Relaxed point defects in BaCaTe2 (R-3m)

Each is one defect in a periodic cell, named by the atoms that it adds and removes. Nearby atoms may have rearranged, and its site needn't be the most stable one. Unless it was free, the lattice is the bulk crystal's, which may come from another functional.

One Te vacancy (Ba14Ca14Te27, charge +2), relaxed in r2SCAN+rVV10:
55
Lattice="-11.7879 4.0835 0 -2.3576 12.2504 0 -2.3576 -1.3612 -15.5038" pbc="T T T"
Te -11.759 6.783 -15.49
Ba -7.063 1.304 -13.425
Ba -14.163 5.454 -13.383
Ba -9.376 5.471 -13.414
Ba -4.698 5.463 -13.381
Ba -11.787 9.498 -13.374
Ba -7.075 9.539 -13.367
Ba -14.194 13.631 -13.426
Te -7.058 3.98 -11.291
Te -11.71 4.14 -11.294
Te -11.877 12.288 -11.296
Te -14.147 8.166 -11.225
Te -9.368 8.201 -11.133
Te -4.779 8.202 -11.136
Te -7.068 12.182 -11.134
Ca -7.071 6.546 -9.642
Ca -9.653 11.017 -9.645
Ca -4.491 11.016 -9.643
Ca -9.43 2.72 -9.518
Ca -4.693 2.705 -9.514
Ca -11.782 6.83 -9.515
Ca -14.17 10.88 -9.518
Te -2.364 1.34 -7.751
Te -9.421 5.464 -7.761
Te -14.17 13.604 -7.763
Te -9.414 13.591 -7.762
Te -4.728 5.464 -7.749
Te -11.76 9.534 -7.749
Ca -11.792 4.058 -5.995
Ca -7.091 4.101 -5.995
Ca -2.355 4.083 -5.993
Ca -11.76 12.258 -5.992
Ca -9.652 8.038 -5.868
Ca -4.488 8.038 -5.866
Ca -7.071 12.512 -5.867
Te -7.073 6.875 -4.378
Te -9.363 10.854 -4.373
Te -4.774 10.854 -4.376
Te -9.425 2.723 -4.286
Te -4.726 2.826 -4.216
Te -11.864 6.748 -4.215
Te -2.264 6.765 -4.215
Ba -2.408 1.335 -2.097
Ba -9.409 5.437 -2.128
Ba -4.722 5.502 -2.086
Ba -11.736 9.507 -2.085
Ba -7.067 9.514 -2.142
Ba -2.353 9.556 -2.136
Ba -9.443 13.594 -2.129
Te -0.025 0.024 -0.021
Te -7.064 4.075 -0.002
Te -2.363 4.092 -0.005
Te -4.683 8.214 0
Te -11.784 12.248 -0.002
Te -7.099 12.201 -0.008

One Ba vacancy (Ba13Ca14Te28, charge -2), relaxed in r2SCAN+rVV10:
55
Lattice="-11.7879 4.0835 0 -2.3576 12.2504 0 -2.3576 -1.3612 -15.5038" pbc="T T T"
Te -9.434 2.726 -15.461
Te -4.708 2.743 -15.495
Te -11.807 6.809 -15.494
Te -14.131 10.876 -15.492
Ba -7.024 1.273 -13.379
Ba -14.199 5.356 -13.374
Ba -9.376 5.535 -13.376
Ba -4.765 5.537 -13.373
Ba -11.683 9.531 -13.371
Ba -14.248 13.617 -13.378
Te -14.144 8.167 -11.281
Te -11.773 4.088 -11.243
Te -7.076 4.069 -11.246
Te -9.441 8.161 -11.196
Te -4.704 8.162 -11.193
Te -11.799 12.264 -11.245
Te -7.075 12.266 -11.196
Ca -7.074 6.845 -9.567
Ca -9.396 10.872 -9.569
Ca -4.75 10.871 -9.569
Ca -9.428 2.723 -9.523
Ca -4.704 2.702 -9.539
Ca -11.774 6.828 -9.538
Ca -14.168 10.891 -9.539
Te -2.342 1.365 -7.744
Te -9.425 5.434 -7.743
Te -4.72 5.432 -7.742
Te -11.796 9.544 -7.744
Te -7.07 9.53 -7.733
Te -14.138 13.625 -7.746
Te -9.443 13.61 -7.743
Ca -11.789 4.088 -6
Ca -7.075 4.08 -6.002
Ca -2.356 4.086 -5.998
Ca -9.432 8.167 -6.003
Ca -4.705 8.17 -6.004
Ca -11.792 12.255 -5.998
Ca -7.075 12.251 -6.004
Te -9.442 2.726 -4.272
Te -4.714 2.712 -4.277
Te -11.786 6.814 -4.263
Te -7.063 6.814 -4.281
Te -2.356 6.809 -4.263
Te -9.436 10.886 -4.266
Te -4.717 10.892 -4.277
Ba -2.357 1.339 -2.082
Ba -9.419 5.448 -2.11
Ba -4.724 5.437 -2.111
Ba -11.791 9.532 -2.115
Ba -7.052 9.543 -2.081
Ba -2.38 9.539 -2.078
Ba -9.434 13.622 -2.108
Te -11.777 4.09 -0.056
Te -4.716 8.148 -0.051
Te -7.083 12.259 -0.049

One Ca vacancy (Ba14Ca13Te28, charge -2), relaxed in r2SCAN+rVV10:
55
Lattice="-11.7879 4.0835 0 -2.3576 12.2504 0 -2.3576 -1.3612 -15.5038" pbc="T T T"
Ba -7.093 1.377 -13.377
Ba -4.709 5.407 -13.38
Ba -9.399 5.466 -13.375
Ba -11.786 9.532 -13.366
Ba -14.138 5.4 -13.291
Ba -7.026 9.554 -13.287
Ba -14.183 13.634 -13.287
Te -11.707 4.125 -11.275
Te -4.714 8.068 -11.279
Te -7.143 12.297 -11.278
Te -7.068 4.086 -11.227
Te -14.129 8.172 -11.244
Te -9.437 8.181 -11.244
Te -11.784 12.239 -11.243
Ca -9.47 2.722 -9.515
Ca -4.686 2.683 -9.518
Ca -11.804 6.762 -9.509
Ca -7.049 6.846 -9.514
Ca -14.169 10.929 -9.506
Ca -9.376 10.896 -9.508
Te -11.782 9.529 -7.767
Te -7.056 1.373 -7.748
Te -2.353 1.467 -7.725
Te -9.422 5.429 -7.744
Te -4.727 5.448 -7.748
Te -7.158 9.476 -7.725
Te -14.053 13.561 -7.726
Ca -11.835 4.051 -6.103
Ca -4.713 8.224 -6.101
Ca -7.017 12.222 -6.102
Ca -7.066 4.083 -6.003
Ca -2.353 4.095 -6.013
Ca -9.436 8.166 -6.012
Ca -11.778 12.244 -6.014
Te -9.423 2.739 -4.261
Te -4.72 2.711 -4.257
Te -11.789 6.796 -4.257
Te -7.057 6.801 -4.258
Te -2.365 6.811 -4.252
Te -9.417 10.898 -4.252
Te -4.712 10.884 -4.279
Ba -2.36 1.343 -2.145
Ba -4.712 5.439 -2.132
Ba -9.437 5.455 -2.141
Ba -11.789 9.531 -2.14
Ba -7.066 9.52 -2.137
Ba -2.34 9.541 -2.147
Ba -9.425 13.615 -2.131
Te -2.341 4.048 -0.025
Te -11.784 4.083 -0.006
Te -7.101 4.092 -0.014
Te -9.441 8.175 -0.002
Te -4.685 8.193 -0.022
Te -7.061 12.234 0
Te -11.781 12.264 -0.002

One Ca vacancy (Ba14Ca13Te28, charge -1, atomic moments summing to 0.6 μB), relaxed in r2SCAN+rVV10:
55
Lattice="-11.7879 4.0835 0 -2.3576 12.2504 0 -2.3576 -1.3612 -15.5038" pbc="T T T"
Te -9.415 10.878 -15.5
Ba -7.091 1.376 -13.378
Ba -4.7 5.411 -13.384
Ba -9.404 5.464 -13.383
Ba -11.784 9.534 -13.37
Ba -14.134 5.404 -13.297
Ba -7.028 9.553 -13.294
Ba -14.177 13.635 -13.288
Te -7.133 12.294 -11.254
Te -11.708 4.122 -11.24
Te -7.068 4.088 -11.226
Te -4.713 8.073 -11.249
Te -14.129 8.168 -11.233
Te -9.436 8.176 -11.235
Te -11.781 12.24 -11.226
Ca -9.452 2.724 -9.51
Ca -4.696 2.696 -9.515
Ca -11.794 6.776 -9.506
Ca -7.057 6.833 -9.509
Ca -14.162 10.905 -9.506
Ca -9.385 10.895 -9.503
Te -11.782 9.524 -7.76
Te -7.055 1.37 -7.747
Te -2.354 1.455 -7.738
Te -9.423 5.428 -7.746
Te -4.728 5.447 -7.748
Te -7.152 9.478 -7.738
Te -14.068 13.566 -7.739
Ca -11.833 4.06 -6.096
Ca -4.727 8.219 -6.096
Ca -7.022 12.222 -6.097
Ca -7.066 4.084 -6.007
Ca -2.358 4.104 -6.018
Ca -9.432 8.162 -6.016
Ca -11.767 12.236 -6.02
Te -9.432 2.732 -4.287
Te -4.716 2.714 -4.272
Te -11.794 6.799 -4.277
Te -7.061 6.801 -4.266
Te -2.368 6.82 -4.276
Te -9.413 10.895 -4.265
Te -4.713 10.885 -4.29
Ba -2.359 1.341 -2.141
Ba -4.713 5.443 -2.13
Ba -9.443 5.454 -2.139
Ba -11.79 9.533 -2.138
Ba -7.061 9.521 -2.131
Ba -2.344 9.544 -2.141
Ba -9.425 13.613 -2.131
Te -2.342 4.05 -0.024
Te -11.784 4.085 -0.001
Te -7.101 4.09 -0.015
Te -9.441 8.175 -0.006
Te -4.683 8.192 -0.012
Te -11.78 12.267 -0.004

One interstitial Te atom (Ba14Ca14Te29, charge -1, atomic moments summing to 0.5 μB), loosely relaxed in r2SCAN+rVV10:
57
Lattice="-11.7879 4.0835 0 -2.3576 12.2504 0 -2.3576 -1.3612 -15.5038" pbc="T T T"
Te -4.662 2.789 -15.463
Te -14.077 10.913 -15.439
Te -10.118 8.507 -14.991
Ba -9.485 5.554 -13.452
Ba -7.215 9.481 -13.461
Ba -4.715 5.466 -13.363
Ba -14.153 13.682 -13.375
Ba -2.494 1.249 -13.294
Ba -7.079 1.513 -13.294
Ba -12.052 9.716 -12.941
Te -4.731 8.201 -11.251
Te -11.786 4.113 -11.209
Te -7.1 4.185 -11.193
Te -7.153 12.188 -11.182
Te -14.27 8.084 -11.119
Te -9.453 8.173 -11.06
Te -11.802 12.42 -11.098
Ca -4.785 2.687 -9.472
Ca -9.427 2.819 -9.465
Ca -11.791 6.788 -9.47
Ca -7.059 6.853 -9.485
Ca -14.206 10.925 -9.466
Ca -4.716 10.89 -9.51
Ca -9.433 10.877 -9.449
Te -11.81 9.532 -7.756
Te -2.347 1.346 -7.743
Te -4.707 5.431 -7.738
Te -9.393 5.454 -7.717
Te -7.021 9.536 -7.7
Te -14.138 13.623 -7.742
Te -9.431 13.588 -7.727
Ca -7.031 4.014 -6.003
Ca -11.721 4.1 -6.013
Ca -2.335 4.069 -5.998
Ca -4.647 8.137 -5.998
Ca -9.391 8.173 -6.016
Ca -11.79 12.197 -6.004
Ca -7.025 12.255 -5.993
Te -4.663 2.682 -4.29
Te -7.021 6.688 -4.336
Te -2.319 6.756 -4.255
Te -11.697 6.853 -4.333
Te -9.397 10.884 -4.291
Te -4.571 10.932 -4.32
Te -11.737 14.858 -4.326
Ba -6.906 9.439 -2.451
Ba -2.165 1.45 -2.173
Ba -9.405 5.254 -2.24
Ba -4.666 5.34 -2.121
Ba -11.694 9.527 -2.057
Ba -2.277 9.478 -2.123
Ba -9.353 13.569 -2.086
Te -9.794 7.613 -0.084
Te -4.528 8.016 -0.11
Te -6.824 12.796 -0.062
Te -7.071 4.096 0
Te -2.383 12.13 0.001

One interstitial Ba atom (Ba15Ca14Te28, charge +1, atomic moments summing to 0.3 μB), loosely relaxed in r2SCAN+rVV10:
57
Lattice="-11.7879 4.0835 0 -2.3576 12.2504 0 -2.3576 -1.3612 -15.5038" pbc="T T T"
Te -4.698 2.74 -15.485
Ba -9.429 8.165 -14.449
Ba -14.128 13.624 -13.39
Ba -7.017 1.365 -13.325
Ba -4.752 5.43 -13.332
Ba -14.158 5.469 -13.333
Ba -9.413 5.092 -13.215
Ba -12.11 9.718 -13.236
Ba -6.752 9.681 -13.204
Te -11.846 4.051 -11.174
Te -4.639 8.141 -11.173
Te -14.204 8.162 -11.169
Te -9.461 8.198 -11.208
Te -11.792 12.32 -11.181
Te -7.04 4.051 -11.148
Te -7.056 12.287 -11.146
Ca -11.816 6.802 -9.491
Ca -7.042 6.808 -9.485
Ca -9.438 10.913 -9.477
Ca -9.444 2.724 -9.436
Ca -4.709 2.721 -9.423
Ca -14.127 10.893 -9.434
Ca -4.713 10.883 -9.425
Te -9.425 5.465 -7.778
Te -11.784 9.519 -7.752
Te -2.349 1.374 -7.73
Te -4.709 5.449 -7.728
Te -7.085 9.519 -7.745
Te -14.15 13.624 -7.724
Te -9.445 13.605 -7.736
Ca -11.765 4.123 -6.011
Ca -7.065 4.063 -6.016
Ca -2.351 4.085 -5.982
Ca -9.447 8.149 -6.026
Ca -4.705 8.163 -6.01
Ca -11.821 12.244 -6.011
Ca -7.079 12.27 -6.026
Te -9.434 2.719 -4.326
Te -4.715 2.688 -4.286
Te -11.76 6.823 -4.273
Te -7.06 6.765 -4.317
Te -2.377 6.815 -4.286
Te -9.47 10.894 -4.33
Te -4.697 10.934 -4.323
Ba -7.086 9.532 -2.437
Ba -2.308 1.401 -2.157
Ba -9.401 5.391 -2.188
Ba -4.708 5.37 -2.18
Ba -11.838 9.567 -2.165
Ba -2.356 9.581 -2.198
Ba -9.485 13.593 -2.19
Te -9.585 8.042 -0.095
Te -4.567 8.046 -0.127
Te -7.064 12.455 -0.057
Te -7.044 4.016 -0.03
Te -11.739 4.115 -0.017
Te -11.869 12.283 -0.024

One interstitial Ca atom (Ba14Ca15Te28, charge +2), loosely relaxed in r2SCAN+rVV10:
57
Lattice="-11.7879 4.0835 0 -2.3576 12.2504 0 -2.3576 -1.3612 -15.5038" pbc="T T T"
Ba -7.071 9.529 -13.809
Ba -7.105 1.334 -13.446
Ba -9.388 5.421 -13.44
Ba -4.714 5.395 -13.422
Ba -14.11 5.473 -13.423
Ba -11.83 9.55 -13.416
Ba -14.155 13.656 -13.439
Te -4.709 0.056 -11.264
Te -7.059 3.994 -11.274
Te -11.728 4.139 -11.269
Te -9.483 8.138 -11.262
Te -4.67 8.126 -11.26
Te -11.868 12.284 -11.273
Te -14.146 8.168 -11.24
Ca -7.072 9.527 -10.502
Ca -9.429 2.724 -9.507
Ca -4.687 2.754 -9.48
Ca -11.831 6.815 -9.479
Ca -14.131 10.849 -9.48
Ca -7.076 6.397 -9.363
Ca -9.777 11.099 -9.367
Ca -4.359 11.086 -9.357
Te -7.077 1.42 -7.717
Te -2.353 1.406 -7.701
Te -9.484 5.416 -7.717
Te -4.676 5.413 -7.701
Te -11.827 9.516 -7.705
Te -14.089 13.586 -7.717
Te -7.073 9.52 -7.636
Ca -9.471 8.141 -5.955
Ca -4.651 8.145 -5.954
Ca -7.085 12.288 -5.958
Ca -11.786 4.087 -5.928
Ca -7.088 4.082 -5.942
Ca -2.351 4.082 -5.928
Ca -11.787 12.262 -5.929
Te -9.439 2.745 -4.271
Te -4.735 2.713 -4.28
Te -11.78 6.814 -4.253
Te -7.047 6.81 -4.31
Te -2.34 6.793 -4.253
Te -9.44 10.886 -4.285
Te -4.722 10.888 -4.289
Ba -2.367 1.378 -2.187
Ba -4.708 5.402 -2.166
Ba -9.386 5.482 -2.163
Ba -7.086 9.51 -2.197
Ba -2.345 9.528 -2.182
Ba -9.482 13.618 -2.166
Ba -11.783 9.527 -2.107
Te -11.748 4.132 -0.087
Te -4.699 8.111 -0.083
Te -7.136 12.256 -0.087
Te -2.362 4.048 -0.011
Te -7.071 4.075 -0.031
Te -9.393 8.186 0.001
Te -11.819 12.271 -0.001

Te in place of one Ba atom (Ba13Ca14Te29, charge +2), relaxed in r2SCAN+rVV10:
56
Lattice="-11.7879 4.0835 0 -2.3576 12.2504 0 -2.3576 -1.3612 -15.5038" pbc="T T T"
Te -7.074 7.059 -15.299
Te -9.225 10.765 -15.303
Te -4.928 10.781 -15.297
Ba -7.081 1.375 -13.358
Ba -9.43 5.42 -13.365
Ba -4.691 5.449 -13.373
Ba -14.157 5.475 -13.368
Ba -11.803 9.506 -13.374
Te -7.072 9.53 -13.39
Ba -14.124 13.619 -13.363
Te -9.172 8.306 -11.463
Te -4.981 8.333 -11.471
Te -7.077 11.948 -11.461
Te -11.792 4.11 -11.234
Te -7.049 4.077 -11.238
Te -14.146 8.175 -11.207
Te -11.804 12.231 -11.233
Ca -9.426 2.721 -9.516
Ca -4.731 2.829 -9.454
Ca -11.861 6.745 -9.456
Ca -7.074 6.815 -9.511
Ca -9.418 10.883 -9.508
Ca -4.723 10.886 -9.51
Ca -14.045 10.849 -9.446
Te -7.038 1.359 -7.793
Te -2.416 1.353 -7.781
Te -9.438 5.469 -7.792
Te -4.701 5.506 -7.773
Te -11.743 9.486 -7.77
Te -7.072 9.524 -7.759
Te -14.161 13.587 -7.795
Ca -11.795 4.069 -6.005
Ca -7.076 4.096 -6.008
Ca -2.355 4.088 -5.977
Ca -9.41 8.156 -5.985
Ca -4.724 8.194 -5.985
Ca -11.772 12.244 -6.005
Ca -7.08 12.241 -5.989
Te -9.41 2.7 -4.267
Te -11.791 6.782 -4.27
Te -2.36 6.818 -4.27
Te -9.423 10.893 -4.258
Te -4.719 2.759 -4.249
Te -7.088 6.79 -4.232
Te -4.711 10.9 -4.247
Ba -2.362 1.384 -2.136
Ba -9.477 5.407 -2.122
Ba -4.707 5.501 -2.117
Ba -11.79 9.52 -2.14
Ba -7.084 9.52 -2.14
Ba -2.343 9.526 -2.138
Ba -9.384 13.587 -2.122
Te -7.065 4.075 -0.02
Te -2.385 4.115 0.001
Te -9.431 8.122 -0.007
Te -11.754 12.262 -0.007

Te in place of one Ba atom (Ba13Ca14Te29, charge -2), relaxed in r2SCAN+rVV10:
56
Lattice="-11.7879 4.0835 0 -2.3576 12.2504 0 -2.3576 -1.3612 -15.5038" pbc="T T T"
Te -11.84 6.778 -15.456
Te -14.088 10.858 -15.485
Ba -2.545 1.14 -13.388
Ba -7.123 1.43 -13.392
Ba -9.404 5.507 -13.38
Ba -4.747 5.541 -13.386
Ba -11.558 9.547 -13.353
Ba -14.255 13.593 -13.396
Te -7.729 10.973 -13.189
Te -11.784 4.038 -11.25
Te -14.133 8.14 -11.319
Te -7.064 4.105 -11.211
Te -4.687 8.138 -11.179
Te -11.802 12.277 -11.232
Te -9.488 8.026 -11.114
Te -4.543 0.066 -10.787
Ca -9.407 10.805 -9.611
Ca -14.138 10.854 -9.551
Ca -9.42 2.717 -9.507
Ca -4.696 2.878 -9.47
Ca -11.826 6.758 -9.521
Ca -7.064 6.843 -9.532
Ca -4.585 10.747 -9.452
Te -9.425 13.601 -7.75
Te -2.351 1.347 -7.72
Te -9.428 5.403 -7.723
Te -4.7 5.465 -7.702
Te -11.785 9.515 -7.75
Te -7.062 9.49 -7.709
Te -14.079 13.573 -7.695
Ca -7.076 4.045 -6
Ca -11.781 4.077 -5.979
Ca -2.34 4.077 -5.99
Ca -9.427 8.142 -6.015
Ca -4.688 8.165 -5.974
Ca -11.747 12.218 -5.992
Ca -7.075 12.23 -6.007
Te -9.448 2.709 -4.283
Te -4.696 2.696 -4.28
Te -11.788 6.816 -4.276
Te -7.04 6.781 -4.307
Te -2.331 6.782 -4.262
Te -9.422 10.856 -4.269
Te -4.712 10.875 -4.267
Ba -9.409 5.471 -2.161
Ba -9.472 13.637 -2.17
Ba -2.324 1.335 -2.08
Ba -4.715 5.426 -2.125
Ba -11.769 9.519 -2.096
Ba -7.066 9.462 -2.115
Ba -2.37 9.496 -2.086
Te -7.162 12.235 -0.252
Te -11.667 4.05 -0.17
Te -7.117 4.09 -0.02
Te -2.361 4.126 -0.007
Te -4.728 8.141 -0.044

Te in place of one Ba atom (Ba13Ca14Te29, charge -4), relaxed in r2SCAN+rVV10:
56
Lattice="-11.7879 4.0835 0 -2.3576 12.2504 0 -2.3576 -1.3612 -15.5038" pbc="T T T"
Te -4.678 2.788 -15.498
Te -11.818 6.741 -15.463
Te -14.188 10.842 -15.471
Te -9.334 2.708 -15.426
Te -7.008 10.854 -13.894
Ba -6.885 1.044 -13.377
Ba -2.51 1.068 -13.38
Ba -9.366 5.494 -13.387
Ba -4.802 5.518 -13.384
Ba -11.721 9.471 -13.364
Ba -14.234 13.587 -13.38
Te -14.176 8.129 -11.275
Te -7.083 4.039 -11.229
Te -11.767 4.053 -11.225
Te -9.459 8.119 -11.176
Te -4.689 8.115 -11.16
Te -11.793 12.22 -11.222
Te -4.729 0.22 -10.734
Ca -7.082 6.821 -9.564
Ca -4.765 10.858 -9.558
Ca -9.422 2.7 -9.518
Ca -11.795 6.797 -9.538
Ca -14.159 10.847 -9.536
Ca -9.397 10.854 -9.535
Ca -4.711 2.861 -9.416
Te -14.15 13.618 -7.75
Te -2.301 1.384 -7.685
Te -9.425 5.423 -7.732
Te -4.702 5.472 -7.675
Te -11.806 9.508 -7.732
Te -7.08 9.485 -7.706
Te -9.488 13.627 -7.689
Ca -7.059 4.048 -5.98
Ca -11.818 4.115 -5.969
Ca -9.459 8.138 -5.979
Ca -4.672 8.196 -5.995
Ca -11.805 12.249 -6.008
Ca -7.08 12.254 -6.008
Ca -2.338 4.027 -5.93
Te -9.501 2.747 -4.369
Te -6.972 6.808 -4.353
Te -2.329 6.755 -4.283
Te -9.463 10.883 -4.311
Te -4.732 10.891 -4.262
Te -4.684 2.658 -4.222
Te -11.805 6.784 -4.177
Ba -9.235 5.532 -2.214
Ba -9.625 13.736 -2.196
Ba -4.681 5.384 -2.094
Ba -11.756 9.513 -2.077
Ba -7.104 9.496 -2.123
Ba -2.368 9.456 -2.149
Ba -2.344 1.111 -1.698
Te -11.265 3.95 -0.377
Te -7.585 12.174 -0.315
Te -4.747 8.14 -0.093

Te in place of one Ba atom (Ba13Ca14Te29, charge +1, atomic moments summing to 0.6 μB), relaxed in r2SCAN+rVV10:
56
Lattice="-11.7879 4.0835 0 -2.3576 12.2504 0 -2.3576 -1.3612 -15.5038" pbc="T T T"
Te -9.4 2.744 -15.496
Te -4.734 2.752 -15.501
Te -14.093 10.878 -15.498
Te -7.05 7.048 -15.331
Te -9.198 10.782 -15.32
Ba -7.087 1.365 -13.36
Ba -14.159 5.417 -13.41
Ba -4.701 5.449 -13.382
Te -7.052 9.54 -13.392
Ba -14.181 13.628 -13.41
Ba -9.424 5.478 -13.336
Ba -11.749 9.496 -13.344
Te -5.03 8.31 -11.457
Te -7.11 11.899 -11.468
Te -11.813 4.075 -11.242
Te -7.058 4.069 -11.233
Te -9.48 8.13 -11.171
Te -14.178 8.155 -11.237
Te -11.837 12.242 -11.246
Ca -9.441 2.718 -9.517
Ca -4.728 2.825 -9.457
Ca -11.822 6.769 -9.487
Ca -7.147 6.81 -9.497
Ca -14.072 10.839 -9.468
Ca -9.468 10.828 -9.508
Ca -4.736 10.878 -9.519
Te -7.039 1.342 -7.804
Te -2.414 1.351 -7.785
Te -4.715 5.505 -7.781
Te -14.166 13.583 -7.795
Te -9.445 5.422 -7.732
Te -11.792 9.512 -7.723
Te -7.08 9.534 -7.75
Ca -11.791 4.069 -6
Ca -7.066 4.086 -6.003
Ca -2.362 4.093 -5.98
Ca -9.415 8.162 -5.987
Ca -4.71 8.198 -5.991
Ca -11.773 12.249 -5.995
Ca -7.076 12.254 -5.989
Te -9.38 2.698 -4.271
Te -11.783 6.802 -4.289
Te -7.04 6.82 -4.265
Te -2.353 6.819 -4.256
Te -4.703 10.905 -4.255
Te -4.711 2.77 -4.239
Te -9.415 10.903 -4.249
Ba -9.402 5.451 -2.161
Ba -2.329 1.387 -2.139
Ba -4.698 5.517 -2.096
Ba -11.776 9.519 -2.131
Ba -7.063 9.537 -2.129
Ba -2.314 9.55 -2.133
Ba -9.366 13.602 -2.088
Te -11.757 4.113 -0.058
Te -9.412 8.156 -0.004

Te in place of one Ba atom (Ba13Ca14Te29, charge -1, atomic moments summing to 0.6 μB), loosely relaxed in r2SCAN+rVV10:
56
Lattice="-11.7879 4.0835 0 -2.3576 12.2504 0 -2.3576 -1.3612 -15.5038" pbc="T T T"
Te -9.454 2.71 -15.471
Te -11.821 6.778 -15.489
Te -14.107 10.871 -15.489
Ba -7.046 1.354 -13.388
Ba -14.233 5.369 -13.381
Ba -9.387 5.52 -13.377
Ba -4.771 5.56 -13.39
Te -7.274 10.938 -13.43
Ba -11.702 9.501 -13.345
Ba -14.213 13.587 -13.348
Te -14.162 8.159 -11.278
Te -11.788 4.067 -11.25
Te -7.065 4.079 -11.237
Te -9.455 8.13 -11.182
Te -4.692 8.154 -11.18
Te -11.762 12.242 -11.239
Te -7.014 12.236 -10.905
Ca -9.42 2.714 -9.52
Ca -4.71 2.859 -9.475
Ca -11.786 6.79 -9.53
Ca -7.076 6.848 -9.549
Ca -9.477 10.777 -9.485
Ca -4.616 10.768 -9.461
Ca -14.154 10.879 -9.527
Te -2.369 1.342 -7.765
Te -9.415 13.589 -7.769
Te -9.429 5.411 -7.741
Te -4.719 5.456 -7.712
Te -11.815 9.502 -7.717
Te -7.066 9.493 -7.701
Te -14.094 13.587 -7.702
Ca -11.79 4.082 -5.991
Ca -7.084 4.052 -6
Ca -2.365 4.059 -5.983
Ca -9.43 8.13 -5.994
Ca -4.705 8.156 -5.97
Ca -11.769 12.225 -5.981
Ca -7.07 12.23 -6.002
Te -9.45 2.712 -4.273
Te -4.715 2.693 -4.269
Te -11.795 6.796 -4.258
Te -7.068 6.768 -4.28
Te -2.354 6.774 -4.261
Te -9.426 10.868 -4.264
Te -4.714 10.884 -4.26
Ba -9.475 13.635 -2.154
Ba -2.352 1.357 -2.096
Ba -9.411 5.442 -2.135
Ba -4.729 5.427 -2.107
Ba -11.782 9.527 -2.112
Ba -7.066 9.468 -2.132
Ba -2.377 9.48 -2.105
Te -4.736 8.163 -0.051
Te -7.152 12.208 -0.141
Te -14.085 16.289 -0.092
Te -2.357 4.135 -0.003

Te in place of one Ca atom (Ba14Ca13Te29, charge +2), relaxed in r2SCAN+rVV10:
56
Lattice="-11.7879 4.0835 0 -2.3576 12.2504 0 -2.3576 -1.3612 -15.5038" pbc="T T T"
Te -14.146 2.75 -15.49
Te -4.728 2.758 -15.5
Te -7.074 6.795 -15.487
Ba -7.066 1.359 -13.395
Ba -9.441 5.445 -13.389
Ba -14.149 5.487 -13.417
Ba -4.7 5.469 -13.383
Ba -11.785 9.531 -13.379
Ba -7.097 9.527 -13.421
Ba -14.123 13.612 -13.423
Te -7.069 4.082 -11.251
Te -11.872 4.052 -11.171
Te -14.153 8.176 -11.224
Te -9.418 8.158 -11.226
Te -4.718 8.268 -11.174
Te -6.996 12.215 -11.165
Te -11.782 12.27 -11.235
Ca -9.39 2.728 -9.502
Ca -4.73 2.768 -9.495
Ca -7.093 6.774 -9.502
Ca -11.772 6.853 -9.506
Ca -14.125 10.87 -9.514
Ca -9.472 10.891 -9.51
Te -4.718 10.906 -9.538
Te -2.356 1.2 -7.83
Te -9.444 5.462 -7.76
Te -4.702 5.457 -7.758
Te -6.934 9.611 -7.834
Te -9.435 13.607 -7.759
Te -14.296 13.705 -7.841
Te -11.794 9.548 -7.734
Ca -11.778 4.092 -5.954
Ca -7.074 4.094 -6.004
Ca -9.505 8.118 -5.952
Ca -4.721 8.169 -5.955
Ca -7.08 12.268 -5.955
Ca -2.374 4.196 -5.945
Ca -11.698 12.233 -5.944
Te -9.434 2.713 -4.299
Te -4.693 2.746 -4.306
Te -11.841 6.815 -4.291
Te -7.096 6.828 -4.304
Te -2.332 6.868 -4.282
Te -9.4 10.859 -4.288
Te -4.718 10.897 -4.265
Ba -4.721 5.464 -2.153
Ba -2.372 1.369 -2.124
Ba -9.44 5.449 -2.146
Ba -11.781 9.538 -2.12
Ba -7.062 9.53 -2.122
Ba -2.361 9.562 -2.112
Ba -9.419 13.617 -2.149
Te -7.059 4.09 -0.011
Te -9.421 8.162 -0.005
Te -11.783 12.262 -0.008
Te -7.081 12.264 -0.002

Te in place of one Ca atom (Ba14Ca13Te29, charge -2), relaxed in r2SCAN+rVV10:
56
Lattice="-11.7879 4.0835 0 -2.3576 12.2504 0 -2.3576 -1.3612 -15.5038" pbc="T T T"
Te -4.708 2.617 -15.461
Te -11.812 6.759 -15.481
Ba -9.263 5.498 -13.51
Ba -7.168 1.367 -13.398
Ba -4.684 5.374 -13.367
Ba -11.793 9.496 -13.394
Ba -14.18 13.515 -13.4
Ba -7.01 9.578 -13.346
Ba -14.103 5.33 -13.138
Te -11.37 3.984 -11.551
Te -4.717 8.086 -11.308
Te -9.372 8.178 -11.331
Te -11.813 12.181 -11.262
Te -7.278 12.278 -11.321
Te -7.051 4.068 -11.233
Te -14.111 8.169 -11.212
Ca -11.602 6.84 -9.615
Ca -9.437 2.639 -9.496
Ca -4.731 2.65 -9.526
Ca -7.028 6.828 -9.541
Ca -14.19 10.909 -9.527
Ca -9.419 10.87 -9.525
Te -13.359 4.409 -9.261
Te -9.381 5.407 -7.782
Te -11.792 9.482 -7.766
Te -4.743 5.459 -7.749
Te -7.199 9.447 -7.736
Te -14.026 13.439 -7.701
Te -9.478 13.568 -7.731
Te -2.92 1.625 -7.176
Ca -11.972 4.048 -6.314
Ca -4.744 8.215 -6.101
Ca -7.075 4.07 -6.005
Ca -9.451 8.095 -6.014
Ca -11.789 12.211 -5.982
Ca -2.357 4.313 -5.912
Ca -7.301 12.018 -5.939
Te -9.453 2.741 -4.315
Te -11.826 6.778 -4.3
Te -7.056 6.784 -4.252
Te -4.761 10.846 -4.282
Te -4.779 2.749 -4.191
Te -2.377 6.864 -4.182
Te -9.532 10.791 -4.166
Ba -2.388 1.323 -2.17
Ba -9.461 5.447 -2.187
Ba -2.327 9.601 -2.173
Ba -9.472 13.601 -2.156
Ba -4.711 5.431 -2.098
Ba -11.85 9.436 -2.079
Ba -7.077 9.483 -2.114
Te -7.125 4.079 -0.067
Te -4.601 8.218 -0.065
Te -11.78 4.121 -0.016
Te -11.796 12.195 -0.05
Te -7.095 12.222 -0.029
